Relaxed structures from a DFT study of an N vacancy near the interface of Al2O3 on GaN(0001)

They can include metastable forms and reference structures, such as a clean host or a free molecule. Learned potentials proposed many of the starting structures, and made any amorphous part.

A periodic cell (Al104Ga150H8N149O158, charge +1), relaxed in HSE06:
569
Lattice="11.037 11.47 0 -11.92 11.47 0 -0.3313 -0.3754 23.6772" pbc="T T T"
N -3.621 5.497 0.045
N 0.785 10.088 0.04
N 0.351 21.56 0.043
N 2.525 4.01 0.073
N -0.528 4.784 0.129
N -3.179 13.931 0.093
N 8.295 13.925 0.118
N 2.078 15.473 0.081
N -0.972 16.26 0.118
N -4.064 16.975 0.05
N 0.334 1.69 0.197
N 4.744 6.267 0.182
N 6.961 8.546 0.159
N -4.522 8.559 0.154
N -7.577 9.369 0.187
N 3.9 9.364 0.186
N -5.386 11.649 0.24
N 6.092 11.639 0.237
N -0.12 13.164 0.202
N 4.302 17.737 0.167
N 1.677 7.065 0.259
N -1.443 7.835 0.299
N -2.334 10.901 0.284
N 9.154 10.889 0.28
N 1.239 18.534 0.255
N -1.88 19.296 0.292
Ga -4.592 15.199 0.352
Ga -8.937 10.628 0.745
Ga 2.538 10.627 0.741
Ga -6.77 12.944 0.682
Ga 4.71 12.951 0.673
Ga -9.767 13.67 0.701
Ga 1.711 13.665 0.705
Ga 6.906 15.208 0.675
Ga 3.866 15.94 0.749
Ga -1.008 3.009 0.775
Ga 4.295 4.48 0.76
Ga 1.219 5.244 0.8
Ga -1.908 6.004 0.805
Ga -4.927 6.751 0.77
Ga 3.471 7.58 0.823
Ga 0.333 8.359 0.837
Ga -5.815 9.827 0.83
Ga 5.662 9.826 0.827
Ga -0.519 11.338 0.798
Ga -1.446 14.492 0.775
Ga 0.783 16.715 0.8
Ga -2.341 17.471 0.804
Ga -5.376 18.221 0.783
Ga 3.038 19.044 0.818
Ga -0.102 19.828 0.834
Ga -0.956 22.81 0.801
Ga -2.802 9.089 0.887
Ga 8.683 9.086 0.882
Ga -3.628 12.205 0.852
Ga 7.853 12.199 0.851
N 2.118 2.208 2.673
N -0.977 2.975 2.724
N 1.237 5.262 2.744
N -4.951 6.793 2.731
N -8.934 10.633 2.71
N 2.534 10.623 2.707
N -0.535 11.382 2.741
N -6.712 12.941 2.672
N 4.736 12.91 2.664
N 1.654 13.677 2.676
N -1.456 14.456 2.726
N 6.95 15.201 2.674
N -7.582 15.955 2.721
N 3.86 15.962 2.712
N 0.777 16.734 2.743
N -5.38 18.219 2.741
N -0.967 22.846 2.741
N -1.867 6.021 2.755
N 3.438 7.561 2.759
N 0.349 8.335 2.771
N -2.763 9.11 2.81
N 8.72 9.086 2.805
N 5.648 9.842 2.763
N -5.832 9.866 2.765
N -3.645 12.209 2.78
N 7.843 12.16 2.777
N -2.332 17.463 2.755
N 2.992 19.037 2.755
N -0.096 19.798 2.769
Ga -8.487 12.417 3.349
Ga 2.982 12.408 3.343
Ga 5.194 14.685 3.332
Ga 0.352 1.701 3.36
Ga 2.554 3.975 3.368
Ga -0.536 4.753 3.387
Ga -3.641 5.501 3.36
Ga 4.759 6.277 3.369
Ga 1.669 7.047 3.397
Ga -1.427 7.811 3.392
Ga -4.526 8.571 3.409
Ga 6.96 8.561 3.409
Ga -7.611 9.36 3.376
Ga 3.864 9.36 3.375
Ga 0.79 10.116 3.405
Ga -2.304 10.9 3.406
Ga 9.176 10.885 3.398
Ga -5.413 11.658 3.379
Ga 6.062 11.652 3.366
Ga -0.101 13.17 3.365
Ga -3.219 13.988 3.415
Ga 8.281 13.956 3.369
Ga -6.247 14.699 3.361
Ga 2.104 15.449 3.363
Ga -0.978 16.224 3.398
Ga -4.084 16.933 3.397
Ga 4.319 17.744 3.358
Ga 1.23 18.516 3.395
Ga -1.871 19.271 3.394
Ga 0.353 21.584 3.402
N 0.348 1.694 5.315
N 2.544 3.984 5.321
N -0.536 4.751 5.338
N -3.633 5.517 5.311
N 4.757 6.291 5.316
N 1.661 7.044 5.342
N -1.421 7.811 5.34
N -4.516 8.589 5.35
N 6.965 8.583 5.346
N -7.613 9.356 5.325
N 3.862 9.357 5.323
N 0.778 10.109 5.346
N -2.301 10.888 5.349
N 9.183 10.878 5.342
N -5.403 11.653 5.322
N 6.073 11.65 5.314
N -8.493 12.409 5.304
N 2.977 12.407 5.301
N -0.102 13.166 5.319
N 8.296 13.94 5.322
N -6.268 14.698 5.306
N 5.198 14.693 5.291
N 2.094 15.453 5.32
N -0.98 16.218 5.346
N -4.074 16.979 5.333
N 4.315 17.759 5.311
N 1.22 18.511 5.341
N -1.861 19.273 5.34
N 0.342 21.575 5.342
N -3.187 13.944 5.353
Ga 4.311 4.505 5.936
Ga 4.741 12.917 5.947
Ga 3.872 15.968 5.927
Ga -0.09 -0.085 5.989
Ga 2.102 2.201 5.976
Ga -0.973 2.964 5.974
Ga 1.221 5.262 5.988
Ga -1.871 6.024 5.965
Ga -4.951 6.793 5.953
Ga 6.524 6.799 5.962
Ga 3.426 7.571 5.956
Ga 0.34 8.323 5.989
Ga -2.737 9.092 5.978
Ga 8.744 9.092 5.976
Ga -5.847 9.868 5.967
Ga 5.631 9.87 5.957
Ga -8.936 10.627 5.975
Ga 2.54 10.631 5.976
Ga -0.533 11.387 6
Ga -3.638 12.145 5.982
Ga 7.845 12.152 5.958
Ga -6.734 12.913 5.959
Ga 1.66 13.671 5.977
Ga -1.406 14.435 5.996
Ga -4.516 15.209 5.99
Ga 6.962 15.207 5.95
Ga 0.785 16.73 5.993
Ga -2.304 17.495 5.979
Ga 2.99 19.035 5.953
Ga -0.098 19.79 5.987
N 2.095 2.2 7.934
N -0.963 2.955 7.932
N -4.069 3.74 7.898
N 4.315 4.512 7.874
N -1.874 6.021 7.913
N -4.941 6.814 7.896
N 6.54 6.814 7.899
N -8.055 7.571 7.9
N 3.424 7.575 7.901
N 0.344 8.313 7.941
N -2.718 9.092 7.926
N -5.85 9.885 7.912
N 5.631 9.88 7.901
N -8.948 10.627 7.921
N 2.528 10.63 7.922
N -11.996 11.373 7.941
N -3.635 12.139 7.93
N 7.852 12.141 7.908
N -6.746 12.922 7.9
N 4.729 12.92 7.892
N 1.65 13.669 7.936
N -1.404 14.421 7.95
N -4.511 15.21 7.926
N 3.867 15.979 7.87
N -2.316 17.49 7.923
N -0.097 19.781 7.938
N -3.157 20.56 7.923
N 1.215 5.261 7.956
N -0.521 11.375 7.954
N 0.772 16.729 7.961
Ga -2.744 2.455 8.536
Ga 2.568 3.982 8.539
Ga -6.713 6.296 8.49
Ga 4.766 6.305 8.493
Ga -4.505 8.616 8.519
Ga 6.976 8.62 8.517
Ga -7.618 9.36 8.541
Ga 3.861 9.368 8.537
Ga 6.071 11.674 8.545
Ga -6.293 14.702 8.52
Ga 5.191 14.703 8.503
Ga 2.127 15.446 8.545
Ga 0.341 1.67 8.617
Ga -0.577 4.749 8.576
Ga -3.638 5.527 8.556
Ga 1.674 7.057 8.576
Ga -1.416 7.787 8.583
Ga -10.692 10.083 8.609
Ga 0.788 10.083 8.616
Ga -2.287 10.877 8.588
Ga 9.192 10.882 8.574
Ga -5.417 11.673 8.575
Ga -8.5 12.398 8.579
Ga 2.978 12.402 8.585
Ga -0.092 13.136 8.64
Ga -3.183 13.92 8.553
Ga -1.016 16.219 8.587
Ga -4.08 17.003 8.57
Ga 1.233 18.525 8.575
Ga -1.856 19.261 8.587
N -6.698 6.314 10.413
N 4.782 6.327 10.412
N -4.495 8.668 10.45
N 6.99 8.672 10.446
N -6.296 14.723 10.444
N 5.188 14.723 10.429
N -2.737 2.461 10.471
N 2.601 3.981 10.496
N -0.603 4.746 10.549
N -3.665 5.532 10.518
N -1.412 7.753 10.534
N -7.63 9.369 10.479
N 3.853 9.385 10.475
N -2.266 10.886 10.534
N 9.219 10.889 10.52
N -5.451 11.726 10.528
N 6.054 11.722 10.487
N -8.525 12.391 10.532
N 2.955 12.399 10.54
N -3.181 13.925 10.485
N 2.154 15.444 10.505
N -4.111 17.007 10.528
N -1.852 19.226 10.539
N 0.335 1.637 10.605
N 1.7 7.029 10.559
N -10.68 10.019 10.573
N 0.801 10.017 10.58
N -0.096 13.103 10.637
N -1.048 16.215 10.558
N 1.254 18.499 10.557
Ga 1.222 5.217 11.002
Ga -4.531 15.191 11.049
Ga 0.781 16.687 11.003
Ga -1.005 2.933 11.14
Ga -4.089 3.718 11.052
Ga 4.374 4.566 11.071
Ga -4.967 6.867 11.066
Ga 6.509 6.88 11.078
Ga -7.99 7.58 11.086
Ga 3.491 7.599 11.08
Ga -2.709 9.105 11.094
Ga 8.774 9.116 11.09
Ga -5.855 9.919 11.071
Ga 5.632 9.933 11.054
Ga -1.446 14.399 11.147
Ga 3.933 16.022 11.071
Ga 2.112 2.212 11.164
Ga 0.336 8.233 11.249
Ga -8.943 10.607 11.201
Ga 2.536 10.616 11.213
Ga -3.645 12.142 11.178
Ga 7.842 12.148 11.164
Ga -6.801 13.002 11.19
Ga 4.714 12.984 11.154
Ga 1.681 13.685 11.216
Ga -0.103 19.708 11.25
Ga -1.945 6.021 11.27
Ga -11.989 11.276 11.289
Ga -0.511 11.264 11.306
Ga -2.388 17.495 11.273
H -3.608 12.105 12.717
H 7.888 12.115 12.705
O 1.099 5.013 12.833
O -4.893 7.373 12.832
O 6.592 7.419 12.836
O 0.657 16.51 12.835
O -7.599 7.483 12.887
O 3.904 7.546 12.877
O -2.406 8.949 12.919
O -6.164 9.972 12.884
O 5.338 10.04 12.867
O 4.395 13.343 12.941
O -4.611 14.83 12.869
O 6.876 14.832 12.874
O 4.306 16.213 12.924
O -7.123 16.287 12.908
O -2.83 20.452 12.922
O 1.836 2.421 12.995
O -7.225 13.49 12.963
O -1.069 3.002 13.082
O -2.438 6.129 13.133
O 0.221 7.832 13.149
O -0.246 10.689 13.101
O -8.919 10.824 13.081
O 2.551 10.838 13.098
O 1.4 13.947 13.058
O -1.528 14.481 13.08
O -2.887 17.622 13.132
O -0.681 22.202 13.092
O -0.207 19.336 13.161
Al -3.338 7.662 13.664
Al 5.155 14.744 13.743
Al -6.306 14.815 13.746
Al -3.767 19.166 13.66
Al 0.551 3.554 13.773
Al -6.186 8.358 13.805
Al 5.306 8.436 13.801
Al 0.061 15.073 13.788
Al -2.745 2.91 13.882
Al 4.064 6.111 13.896
Al 0.85 6.369 13.928
Al 4.171 10.959 13.927
Al -3.199 14.372 13.887
Al 3.582 17.518 13.92
Al 0.399 17.858 13.934
Al -7.331 10.855 13.959
Al -0.91 9.181 14.069
Al -1.337 20.698 14.065
Al 1.131 11.086 14.326
Al -10.339 11.155 14.299
Al -8.971 13.843 14.401
Al 2.362 13.861 14.565
O 2.457 6.201 14.723
O -3.248 12.8 14.749
O -4.523 8.612 14.848
O 8.224 12.815 14.763
O -0.731 16.711 14.817
O 1.982 17.666 14.77
O -0.265 5.257 14.852
Al -2.12 5.739 14.91
O 6.988 8.646 14.85
Al -2.581 17.221 14.907
O -7.235 9.392 14.986
O 4.277 9.472 14.963
O -6.367 11.931 14.974
O 5.105 11.961 15.034
O 3.664 15.033 15.008
O -7.767 15.081 14.979
O -6.392 6.839 15.054
O 5.086 6.903 15.066
O -1.858 7.623 15.103
O -2.264 19.107 15.102
O 0.449 0.791 15.2
O -2.511 4.035 15.173
O 0.694 9.559 15.232
O -2.045 10.232 15.204
O 9.47 10.279 15.227
O -8.833 12.199 15.176
O -0.012 12.217 15.194
O 2.613 12.207 15.228
O -5.243 14.442 15.21
O 6.207 14.457 15.23
O -2.944 15.502 15.171
O 0.281 21.113 15.228
O 1.444 3.125 15.296
Al -1.77 11.95 15.369
Al 9.732 12.011 15.379
O 0.873 14.606 15.376
Al -4.884 12.637 15.57
Al 6.595 12.659 15.599
O -3.937 5.956 15.686
O -4.393 17.425 15.655
Al -3.528 9.637 15.922
Al 7.991 9.656 15.936
Al -4.989 7.319 16.124
Al 6.519 7.349 16.117
Al -4.016 4.234 16.283
Al -4.454 15.697 16.274
Al 2.488 6.53 16.457
O -4.217 11.095 16.543
Al -7.404 12.306 16.471
Al 4.072 12.319 16.51
Al 1.967 17.943 16.522
Al 0.683 2.052 16.61
Al -0.102 5.182 16.647
Al 4.111 9.196 16.648
O 7.269 11.099 16.558
Al 0.169 13.409 16.647
Al -0.61 16.496 16.614
Al -7.425 9.142 16.673
Al -7.597 15.432 16.701
Al 3.91 15.419 16.733
O -1.112 1.563 16.807
O 0.775 6.691 16.794
O 2.667 8.228 16.829
O -8.918 8.207 16.856
Al 0.952 8.917 16.867
O -1.598 12.875 16.851
O -2.19 17.289 16.944
O 0.307 17.9 16.937
Al 0.542 20.605 16.885
O -1.714 5.851 16.983
Al -1.906 7.624 17.017
Al -2.286 19.076 17.015
O -3.542 8.29 17.086
O 7.994 8.29 17.077
O -5.77 12.898 17.18
O 5.726 12.921 17.218
O -8.099 13.832 17.257
O 3.375 13.83 17.299
O -6.014 15.99 17.335
O 3.2 5.216 17.391
O -6.172 8.036 17.353
O 5.363 8.09 17.354
O -0.753 8.893 17.44
O -7.505 10.752 17.448
O 5.482 15.985 17.378
O 2.8 16.677 17.422
O -1.134 20.366 17.433
O 0.156 3.671 17.488
O 4.003 10.769 17.48
O -0.502 14.992 17.517
O -2.964 3.842 17.767
O -3.419 15.287 17.764
Al -1.963 2.455 18.024
Al -2.347 13.932 18.017
Al -4.77 11.835 18.058
Al 6.701 11.821 18.074
O -10.387 12.911 18.139
O 1.062 12.852 18.129
O 1.528 9.791 18.452
O -9.922 9.877 18.474
Al -2.418 5.371 18.707
O 8.063 12.635 18.743
Al -2.85 16.828 18.673
O -3.434 12.663 18.756
Al -8.671 13.777 18.919
O -1.808 7.223 19.032
Al 2.842 13.78 18.981
O -2.219 18.673 18.984
Al -6.418 7.677 19.072
Al 5.072 7.694 19.057
Al -1.215 9.3 19.118
Al -6.042 16.118 19.142
Al -1.631 20.797 19.103
O -5.576 10.806 19.243
Al 1.091 11.405 19.179
Al -10.381 11.467 19.21
Al 5.443 16.106 19.203
Al -7.393 10.658 19.347
O 5.92 10.789 19.266
O -0.635 11.011 19.309
O 1.677 15.144 19.349
O -1.067 22.519 19.285
Al 0.321 3.499 19.357
O 2.154 3.688 19.384
Al 2.923 5.336 19.365
O -6.835 6.012 19.435
O 4.644 6.019 19.386
O 1.647 6.641 19.439
O -7.74 8.821 19.42
O 3.745 8.814 19.447
O -2.803 10.127 19.375
O 8.701 10.119 19.384
Al 4.099 10.651 19.371
Al -0.143 14.928 19.392
Al 2.483 16.784 19.376
O -0.917 2.23 19.461
O -0.775 4.972 19.453
O -1.373 13.661 19.516
O -1.22 16.421 19.461
O 1.234 18.118 19.471
O -8.527 12.08 19.6
O 2.942 12.055 19.601
O -7.107 14.747 19.644
Al 1.494 19.923 19.646
O -3.948 5.198 19.714
Al 1.932 8.444 19.654
Al -2.064 11.96 19.663
Al 9.431 11.992 19.684
O 4.353 14.745 19.681
O -4.399 16.678 19.674
Al -0.223 6.675 19.843
Al -0.637 18.135 19.8
O -4.997 8.108 19.945
Al -4.378 9.697 19.87
Al 7.126 9.68 19.874
O 6.492 8.096 19.952
O 0.096 8.498 20.102
O -0.334 19.98 20.069
O -10.345 11.201 21.138
O 1.137 11.164 21.129
O 0.532 3.631 21.306
O 3.053 5.15 21.301
O -7.506 10.628 21.323
O 3.975 10.622 21.333
O 0.089 15.09 21.317
O 2.599 16.597 21.305
O -2.605 12.095 21.404
O 8.887 12.112 21.412
O -5.18 13.631 21.396
O 6.287 13.566 21.35
O 2.031 8.633 21.475
O -9.447 8.663 21.467
O 2.95 13.746 21.547
Al -6.714 14.434 21.472
O 5.358 16.241 21.539
O -6.119 16.255 21.54
O -2.521 3.855 21.591
O -0.713 6.314 21.575
O 7.253 9.749 21.645
O -4.254 9.766 21.641
O -8.504 13.763 21.556
Al 4.791 14.413 21.557
O -2.96 15.343 21.573
Al -4.321 16.615 21.569
O -1.137 17.798 21.55
Al -3.884 5.129 21.655
O -3.474 6.921 21.734
O -6.661 7.645 21.747
Al -8.756 11.931 21.675
Al 2.709 11.917 21.671
O -3.899 18.384 21.727
Al 2.233 3.653 21.847
O 4.829 7.641 21.755
O -1.466 9.259 21.758
Al 0.467 9.582 21.766
O -1.882 20.735 21.754
Al 0.035 21.07 21.77
Al -0.876 4.514 21.922
Al -4.859 8.072 21.891
Al 6.628 8.068 21.896
Al -3.537 13.604 21.851
Al 7.897 13.609 21.912
Al 1.79 15.107 21.867
Al -1.308 16.004 21.905
Al 4.474 5.904 21.999
Al -7.822 9.009 22.007
Al 3.655 9.001 22.004
Al 4.03 17.364 21.979
Al -2.724 10.473 22.139
Al 8.772 10.482 22.137
Al -2.289 18.999 22.142
Al -1.868 7.524 22.151
H -0.02 1.295 22.856
H 1.343 6.721 22.919
H -5.683 11.234 22.898
H 5.794 11.233 22.895
H -0.471 12.773 22.86
H 0.905 18.185 22.914
N -8.83 11.986 23.656
N 2.639 11.981 23.653
N -6.7 14.33 23.662
N 4.811 14.333 23.653
